Relaxed structures: Im-3m Li(100) on I4/mmm WSi2(001)

8 cells of Li(100) on 9 of WSi2(001), with [011] along [100]; the film is strained by −2.2% and −2.2% in the plane and +4.3% along its normal. The learned potential PET-MAD placed the film on the substrate, for up to three pairs of terminations. DFT then relaxed up to 6 Å on each side of the interface, with the rest of the substrate held and the rest of the film rigid, and the same atoms of each slab alone.

The interface (Li56Si54W27), relaxed in r2SCAN+rVV10:
137
Lattice="9.6108 0 0 0 9.6108 0 0 0 35.84" pbc="T T F"
Si 1.607 1.6 6.817
Si 4.811 1.6 6.817
Si 8.015 1.6 6.817
Si 1.607 4.804 6.817
Si 4.811 4.804 6.817
Si 8.015 4.804 6.817
Si 1.607 8.007 6.817
Si 4.811 8.007 6.817
Si 8.015 8.007 6.817
W 0.003 -0.001 8.094
W 3.206 -0.001 8.094
W 6.41 -0.001 8.094
W 0.003 3.203 8.094
W 3.206 3.203 8.094
W 6.41 3.203 8.094
W 0.003 6.407 8.094
W 3.206 6.407 8.094
W 6.41 6.407 8.094
Si 1.605 1.6 9.344
Si 4.809 1.6 9.344
Si 8.012 1.6 9.344
Si 1.605 4.804 9.344
Si 4.809 4.804 9.344
Si 8.012 4.804 9.344
Si 1.605 8.007 9.344
Si 4.809 8.007 9.344
Si 8.012 8.007 9.344
Si 0.001 -0.001 10.649
Si 3.205 -0.001 10.649
Si 6.409 -0.001 10.649
Si 0.001 3.203 10.649
Si 3.205 3.203 10.649
Si 6.409 3.203 10.649
Si 0.001 6.406 10.649
Si 3.205 6.406 10.649
Si 6.409 6.406 10.649
W 1.602 1.602 11.939
W 4.805 1.602 11.939
W 8.009 1.602 11.939
W 1.602 4.805 11.939
W 4.805 4.805 11.939
W 8.009 4.805 11.939
W 1.602 8.009 11.939
W 4.805 8.009 11.939
W 8.009 8.009 11.939
Si 3.205 0.003 13.242
Si 9.609 0.002 13.241
Si 0.008 3.202 13.239
Si 3.195 3.2 13.235
Si 6.409 3.204 13.247
Si 6.406 6.402 13.234
Si 6.41 9.603 13.237
Si 3.211 6.414 13.256
Si 9.604 6.415 13.258
Si 1.595 1.571 14.559
Si 4.81 1.608 14.562
Si 8.017 1.611 14.568
Si 4.778 4.785 14.563
Si 8.033 4.795 14.569
Si 1.603 4.864 14.572
Si 1.604 8.01 14.574
Si 4.817 8.009 14.575
Si 7.994 7.995 14.581
W 3.233 0.013 15.797
W 6.415 0.003 15.813
W 9.585 0.007 15.791
W 0.022 3.212 15.796
W 3.181 3.196 15.782
W 6.397 6.361 15.782
W 6.41 3.161 15.858
W 3.219 6.44 15.889
W 9.595 6.445 15.907
Si 1.642 4.738 17.106
Si 4.743 4.7 17.124
Si 8.024 4.764 17.132
Si 1.615 8.158 17.098
Si 1.565 1.498 17.224
Si 4.649 1.705 17.186
Si 8.211 1.701 17.212
Si 5.08 7.967 17.244
Si 7.686 7.909 17.28
Li 6.416 0.623 18.536
Li 6.32 5.877 18.596
Li 9.357 9.167 18.61
Li 3.434 9.25 18.62
Li 3.215 3.392 18.66
Li 9.579 3.512 18.656
Li 1.454 6.42 18.787
Li 6.403 3.308 18.895
Li 3.929 6.338 19.195
Li 8.652 6.329 19.374
Li 1.551 1.457 19.77
Li 6.328 8.239 19.892
Li 8.437 1.509 20.333
Li 4.348 1.492 20.397
Li 1.603 8.464 20.597
Li 1.612 4.18 20.727
Li 4.298 4.098 21.682
Li 8.523 4.055 21.719
Li 4.122 8.494 21.849
Li 8.645 8.524 21.815
Li 6.396 6.171 21.886
Li 6.405 1.33 22.118
Li 1.541 6.326 22.173
Li 1.581 1.465 22.256
Li 3.981 1.44 23.825
Li 8.787 1.44 23.825
Li 1.579 3.842 23.825
Li 6.384 3.842 23.825
Li 3.981 6.245 23.825
Li 8.787 6.245 23.825
Li 1.579 8.648 23.825
Li 6.384 8.648 23.825
Li 1.576 1.443 25.583
Li 6.381 1.443 25.583
Li 3.978 3.845 25.583
Li 8.784 3.845 25.583
Li 1.576 6.248 25.583
Li 6.381 6.248 25.583
Li 3.978 8.651 25.583
Li 8.784 8.651 25.583
Li 3.977 1.447 27.354
Li 8.783 1.447 27.354
Li 1.574 3.85 27.354
Li 6.38 3.85 27.354
Li 3.977 6.253 27.354
Li 8.783 6.253 27.354
Li 1.574 8.655 27.354
Li 6.38 8.655 27.354
Li 1.571 1.45 29.273
Li 6.377 1.45 29.273
Li 3.974 3.853 29.273
Li 8.779 3.853 29.273
Li 1.571 6.255 29.273
Li 6.377 6.255 29.273
Li 3.974 8.658 29.273
Li 8.779 8.658 29.273

The strained slab of Im-3m Li(100) alone (Li56), relaxed in r2SCAN+rVV10:
56
Lattice="9.6108 0 0 0 9.6108 0 0 0 24" pbc="T T F"
Li 1.57 1.427 6.438
Li 6.375 1.427 6.438
Li 3.973 3.829 6.438
Li 8.778 3.829 6.438
Li 1.57 6.232 6.438
Li 6.375 6.232 6.438
Li 3.973 8.635 6.438
Li 8.778 8.635 6.438
Li 3.974 1.425 8.312
Li 8.779 1.425 8.312
Li 1.571 3.828 8.312
Li 6.377 3.828 8.312
Li 3.974 6.23 8.312
Li 8.779 6.23 8.312
Li 1.571 8.633 8.312
Li 6.377 8.633 8.312
Li 1.573 1.423 10.148
Li 6.378 1.423 10.148
Li 3.975 3.826 10.148
Li 8.781 3.826 10.148
Li 1.573 6.228 10.148
Li 6.378 6.228 10.148
Li 3.975 8.631 10.148
Li 8.781 8.631 10.148
Li 3.977 1.421 11.999
Li 8.782 1.421 11.999
Li 1.574 3.824 11.999
Li 6.379 3.824 11.999
Li 3.977 6.227 11.999
Li 8.782 6.227 11.999
Li 1.574 8.629 11.999
Li 6.379 8.629 11.999
Li 1.571 1.424 13.757
Li 6.376 1.424 13.757
Li 3.974 3.827 13.757
Li 8.779 3.827 13.757
Li 1.571 6.23 13.757
Li 6.376 6.23 13.757
Li 3.974 8.632 13.757
Li 8.779 8.632 13.757
Li 3.972 1.429 15.528
Li 8.778 1.429 15.528
Li 1.57 3.832 15.528
Li 6.375 3.832 15.528
Li 3.972 6.234 15.528
Li 8.778 6.234 15.528
Li 1.57 8.637 15.528
Li 6.375 8.637 15.528
Li 1.566 1.431 17.448
Li 6.372 1.431 17.448
Li 3.969 3.834 17.448
Li 8.774 3.834 17.448
Li 1.566 6.237 17.448
Li 6.372 6.237 17.448
Li 3.969 8.639 17.448
Li 8.774 8.639 17.448
